Relaxed point defects in Mg4B6O13 (I-43m)

Each is one defect in a periodic cell, named by the atoms that it adds and removes. Nearby atoms may have rearranged, and its site needn't be the most stable one. Unless it was free, the lattice is the bulk crystal's, which may come from another functional.

B in place of one O atom (B25Mg16O51, charge +4, atomic moments summing to 0.6 μB), loosely relaxed in r2SCAN:
92
Lattice="-7.4797 -7.4797 0 -7.4797 0 -7.4797 0 -7.4797 -7.4797" pbc="T T T"
Mg -13.727 -13.707 -14.201
Mg -8.626 -8.665 -14.036
Mg -10.031 -12.367 -12.418
Mg -12.401 -10.068 -12.371
O -8.415 -8.304 -11.872
B -9.704 -7.694 -11.397
O -11.181 -11.216 -11.256
B -7.447 -9.595 -11.2
B -5.347 -7.69 -11.155
B -7.44 -7.413 -11.22
B -7.57 -5.193 -11.015
O -6.547 -8.421 -10.573
O -8.071 -6.42 -10.454
O -8.144 -10.198 -10.2
O -10.175 -8.176 -10.245
O -4.814 -6.845 -10.243
O -6.689 -4.543 -10.235
Mg -12.235 -12.36 -10.054
Mg -10.105 -10.169 -9.996
B -11.263 -7.488 -9.351
B -7.475 -11.274 -9.317
B -3.686 -7.477 -9.336
B -7.436 -3.572 -9.287
Mg -8.677 -13.791 -8.689
Mg -13.776 -8.568 -8.709
O -4.351 -8.517 -8.562
O -10.583 -6.449 -8.587
O -3.155 -6.366 -8.599
O -8.466 -4.338 -8.568
O -8.53 -11.853 -8.516
O -6.446 -10.586 -8.53
O -11.824 -8.541 -8.546
Mg -6.283 -8.655 -8.399
Mg -8.65 -6.279 -8.427
O -6.448 -2.996 -8.443
O -10.132 -10.153 -8.085
O -4.805 -4.732 -8.138
B -9.357 -11.231 -7.467
B -5.605 -11.203 -7.477
B -11.194 -9.343 -7.477
B -3.718 -9.347 -7.495
B -11.2 -5.63 -7.505
B -3.778 -5.574 -7.516
B -9.321 -3.739 -7.501
B -5.596 -3.689 -7.477
O -7.485 -7.483 -7.42
O -4.787 -10.146 -6.877
O -10.114 -4.839 -6.919
O -2.71 -4.806 -6.873
O -4.746 -2.679 -6.852
O -3.096 -8.488 -6.455
O -4.414 -6.423 -6.501
O -6.428 -11.82 -6.392
O -8.571 -10.634 -6.378
O -10.565 -8.519 -6.431
O -11.833 -6.452 -6.433
O -6.39 -4.345 -6.417
O -8.52 -3.121 -6.412
Mg -8.624 -8.669 -6.299
Mg -6.355 -6.297 -6.29
B -3.834 -7.467 -5.709
B -7.469 -11.16 -5.614
B -11.156 -7.473 -5.645
B -7.468 -3.786 -5.636
Mg -2.604 -4.842 -4.955
Mg -4.84 -2.709 -4.961
O -4.81 -8.1 -4.852
O -6.881 -10.132 -4.807
O -10.197 -6.838 -4.779
O -2.757 -6.814 -4.783
O -8.082 -4.795 -4.805
O -6.817 -2.7 -4.77
O -4.803 -0.693 -4.801
O -0.598 -4.808 -4.724
O -8.543 -8.504 -4.37
O -6.404 -6.4 -4.359
B -5.615 -7.473 -3.775
B -7.487 -9.295 -3.748
B -9.34 -7.456 -3.75
B -7.468 -5.613 -3.739
O -3.716 -3.754 -3.737
O -6.409 -8.519 -3.155
O -8.531 -6.41 -3.132
O -4.777 -6.875 -2.711
O -6.845 -4.789 -2.676
O -0.62 -2.608 -2.661
O -2.688 -0.607 -2.691
Mg -4.885 -4.922 -2.593
Mg -2.574 -2.562 -2.594
O -4.829 -4.833 -0.603
O -2.654 -2.674 -0.624
O -7.481 -7.443 -0.088

B in place of one O atom (B25Mg16O51, charge -2, atomic moments summing to 0.5 μB), loosely relaxed in r2SCAN:
92
Lattice="-7.4797 -7.4797 0 -7.4797 0 -7.4797 0 -7.4797 -7.4797" pbc="T T T"
Mg -13.783 -13.783 -14.089
Mg -8.401 -8.401 -13.652
Mg -10.09 -12.4 -12.359
Mg -12.401 -10.089 -12.359
B -6.573 -6.573 -12.008
O -8.574 -8.574 -11.701
B -5.537 -7.584 -11.271
B -7.584 -5.537 -11.272
O -11.23 -11.229 -11.214
B -7.465 -9.386 -11.172
B -9.386 -7.465 -11.172
O -6.318 -8.726 -10.582
O -8.725 -6.318 -10.583
Mg -12.537 -12.537 -10.244
O -8.11 -10.221 -10.137
Mg -10.056 -10.056 -10.109
O -10.221 -8.11 -10.137
O -4.764 -6.951 -10.1
O -6.951 -4.762 -10.102
B -7.469 -11.24 -9.328
B -11.24 -7.469 -9.329
B -3.706 -7.494 -9.312
B -7.495 -3.705 -9.312
Mg -8.666 -13.819 -8.709
Mg -13.82 -8.665 -8.709
Mg -6.256 -8.622 -8.662
Mg -8.624 -6.255 -8.663
O -8.51 -11.88 -8.509
O -6.404 -10.597 -8.525
O -11.88 -8.51 -8.51
O -4.324 -8.542 -8.476
O -10.599 -6.403 -8.525
O -3.095 -6.421 -8.507
O -8.542 -4.324 -8.476
O -6.422 -3.095 -8.507
O -10.198 -10.198 -8.173
O -4.819 -4.818 -8.15
B -9.36 -11.205 -7.497
B -11.205 -9.36 -7.497
B -3.7 -9.364 -7.453
O -7.452 -7.45 -7.515
B -3.743 -5.595 -7.5
B -9.364 -3.7 -7.453
B -5.596 -3.742 -7.5
B -5.642 -11.209 -7.422
B -11.21 -5.642 -7.422
O -4.78 -10.177 -6.817
O -10.177 -4.779 -6.816
O -2.717 -4.755 -6.843
O -4.756 -2.716 -6.844
O -8.542 -10.517 -6.497
O -10.517 -8.541 -6.497
O -6.502 -11.796 -6.411
O -3.038 -8.554 -6.422
O -11.796 -6.5 -6.409
O -4.353 -6.44 -6.44
Mg -6.29 -6.289 -6.366
O -6.44 -4.353 -6.44
O -8.555 -3.038 -6.422
Mg -8.592 -8.592 -6.318
B -7.553 -11.161 -5.599
B -11.161 -7.552 -5.597
B -3.707 -7.515 -5.635
B -7.516 -3.707 -5.635
Mg -2.641 -4.944 -4.875
Mg -4.945 -2.64 -4.875
O -6.866 -10.1 -4.817
O -4.776 -8.122 -4.815
O -10.099 -6.864 -4.817
O -2.694 -6.89 -4.807
O -8.122 -4.776 -4.814
O -6.891 -2.693 -4.807
O -0.795 -4.528 -4.683
O -4.525 -0.795 -4.68
O -8.522 -8.521 -4.361
O -6.419 -6.419 -4.414
B -5.59 -7.466 -3.773
B -7.466 -5.59 -3.773
B -7.471 -9.325 -3.738
B -9.326 -7.47 -3.738
O -3.776 -3.774 -3.699
O -6.396 -8.514 -3.15
O -8.514 -6.396 -3.15
O -4.792 -6.829 -2.705
O -6.829 -4.792 -2.704
Mg -2.571 -2.57 -2.608
O -0.608 -2.611 -2.636
O -2.612 -0.607 -2.637
Mg -4.888 -4.889 -2.496
O -2.732 -2.732 -0.65
O -4.855 -4.855 -0.538
O -7.491 -7.49 -0.264

B in place of one Mg atom (B25Mg15O52, charge +1), relaxed in r2SCAN:
92
Lattice="-7.4797 -7.4797 0 -7.4797 0 -7.4797 0 -7.4797 -7.4797" pbc="T T T"
O -14.564 -14.56 -14.559
Mg -8.592 -8.596 -13.714
B -13.647 -13.651 -13.649
Mg -10.059 -12.36 -12.361
Mg -12.361 -10.059 -12.363
O -6.394 -6.397 -12.108
O -8.571 -8.571 -11.817
B -5.585 -7.5 -11.282
B -7.502 -5.583 -11.278
O -11.198 -11.196 -11.198
B -7.483 -9.34 -11.218
B -9.34 -7.483 -11.217
O -6.459 -8.459 -10.629
O -8.459 -6.459 -10.627
O -4.801 -6.832 -10.23
O -6.832 -4.8 -10.229
Mg -12.361 -12.362 -10.062
O -8.068 -10.13 -10.133
O -10.131 -8.068 -10.133
Mg -10.035 -10.035 -10.037
B -3.752 -7.489 -9.375
B -7.489 -3.751 -9.372
B -7.483 -11.215 -9.342
B -11.215 -7.484 -9.342
Mg -6.356 -8.659 -8.663
Mg -8.66 -6.356 -8.66
Mg -8.593 -13.712 -8.598
O -8.572 -11.815 -8.575
Mg -13.71 -8.591 -8.594
O -11.815 -8.573 -8.575
O -6.46 -10.626 -8.459
O -4.396 -8.541 -8.543
O -10.627 -6.459 -8.46
O -3.1 -6.447 -8.544
O -8.54 -4.397 -8.542
O -6.446 -3.099 -8.543
O -10.13 -10.131 -8.07
O -4.791 -4.791 -8.117
B -5.584 -11.277 -7.503
B -9.339 -11.216 -7.485
B -3.752 -9.372 -7.492
B -11.215 -9.34 -7.486
O -7.49 -7.491 -7.494
B -11.279 -5.583 -7.504
B -3.738 -5.617 -7.494
B -9.373 -3.753 -7.492
B -5.616 -3.738 -7.494
O -2.676 -4.795 -6.873
O -4.794 -2.677 -6.872
O -4.801 -10.227 -6.835
O -10.229 -4.803 -6.834
O -8.459 -10.627 -6.461
O -10.625 -8.458 -6.462
O -6.395 -12.106 -6.395
Mg -8.658 -8.66 -6.358
O -3.1 -8.541 -6.449
O -12.108 -6.395 -6.395
O -4.359 -6.424 -6.427
O -6.424 -4.36 -6.427
O -8.543 -3.103 -6.448
Mg -6.328 -6.329 -6.33
B -7.499 -11.28 -5.587
B -11.278 -7.503 -5.585
B -3.738 -7.491 -5.619
B -7.491 -3.739 -5.619
Mg -2.638 -4.926 -4.929
Mg -4.927 -2.64 -4.929
O -6.832 -10.228 -4.802
O -4.791 -8.114 -4.794
O -2.677 -6.869 -4.795
O -10.228 -6.832 -4.804
O -8.114 -4.793 -4.794
O -0.696 -4.776 -4.776
O -6.871 -2.677 -4.797
O -4.774 -0.699 -4.775
O -8.539 -8.54 -4.4
O -6.425 -6.425 -4.362
B -7.489 -9.372 -3.754
B -9.372 -7.489 -3.755
O -3.765 -3.765 -3.768
B -5.617 -7.492 -3.74
B -7.491 -5.617 -3.741
O -6.445 -8.543 -3.102
O -8.542 -6.446 -3.104
O -4.794 -6.871 -2.679
O -6.869 -4.793 -2.68
O -0.649 -2.713 -2.714
O -2.713 -0.649 -2.716
Mg -4.926 -4.927 -2.642
Mg -2.604 -2.604 -2.606
O -4.775 -4.773 -0.7
O -2.714 -2.714 -0.652
